Relaxed point defects in Cs3W2Si2N8 (I-42d)

Each is one defect in a periodic cell, named by the atoms that it adds and removes. Nearby atoms may have rearranged, and its site needn't be the most stable one. Unless it was free, the lattice is the bulk crystal's, which may come from another functional.

One interstitial He atom (Cs12HeN32Si8W8, net moment 3.2 μB), relaxed in r2SCAN with the lattice free:
61
Lattice="4.1278 -4.1278 -8.2174 0 0 -16.4348 8.2556 8.2556 0" pbc="T T T"
W 10.284 2.064 -22.598
N 11.387 3.135 -21.566
N 7.258 -0.994 -21.498
N 3.134 -3.13 -19.589
N 7.262 0.997 -19.521
W 6.192 2.099 -18.49
Cs 10.32 2.295 -18.489
W 10.319 6.156 -18.489
N 3.134 -0.997 -17.458
N 5.121 0.996 -17.458
N 7.262 3.13 -17.39
N 9.25 5.125 -17.389
Si 4.128 0 -16.474
Si 8.255 4.128 -16.396
N 5.125 -0.994 -15.48
N 3.13 0.993 -15.48
N 9.252 3.134 -15.412
N 7.259 5.121 -15.412
Cs 2.295 -2.064 -14.381
W 6.156 -2.064 -14.38
W 2.099 2.063 -14.38
Cs 5.962 2.062 -14.379
N 7.259 -0.993 -13.349
N 0.997 0.993 -13.349
N 11.386 3.134 -13.281
N 5.125 5.122 -13.281
Si 0 0 -12.364
Si 4.128 4.128 -12.288
Cs 8.256 4.128 -12.326
N 7.261 0.997 -11.372
N 9.25 7.258 -11.371
N 3.135 -3.131 -11.303
N 5.121 3.131 -11.304
W 2.064 -2.028 -10.272
Cs 6.19 -1.834 -10.274
Cs 2.064 1.833 -10.272
W 6.191 2.029 -10.272
N 3.134 -0.998 -9.172
N 5.121 0.998 -9.172
N 7.262 3.131 -9.24
N 9.249 5.124 -9.24
Si 8.256 4.128 -8.256
Si 4.128 0 -8.178
Cs 4.128 4.128 -8.218
N 9.253 3.134 -7.263
N 7.258 5.122 -7.263
N 5.124 -0.994 -7.194
N 3.131 0.993 -7.194
Cs 6.422 2.066 -6.161
W 6.227 6.192 -6.163
Cs 10.089 6.192 -6.163
N 0.997 0.994 -5.063
N 5.125 5.121 -5.131
Si 0 0 -4.07
Cs 4.128 0 -4.109
Si 4.128 4.128 -4.147
N 5.122 3.13 -3.154
N 9.249 7.259 -3.086
Cs 6.194 5.962 -2.056
Cs 0 0 0
He 4.128 4.128 0
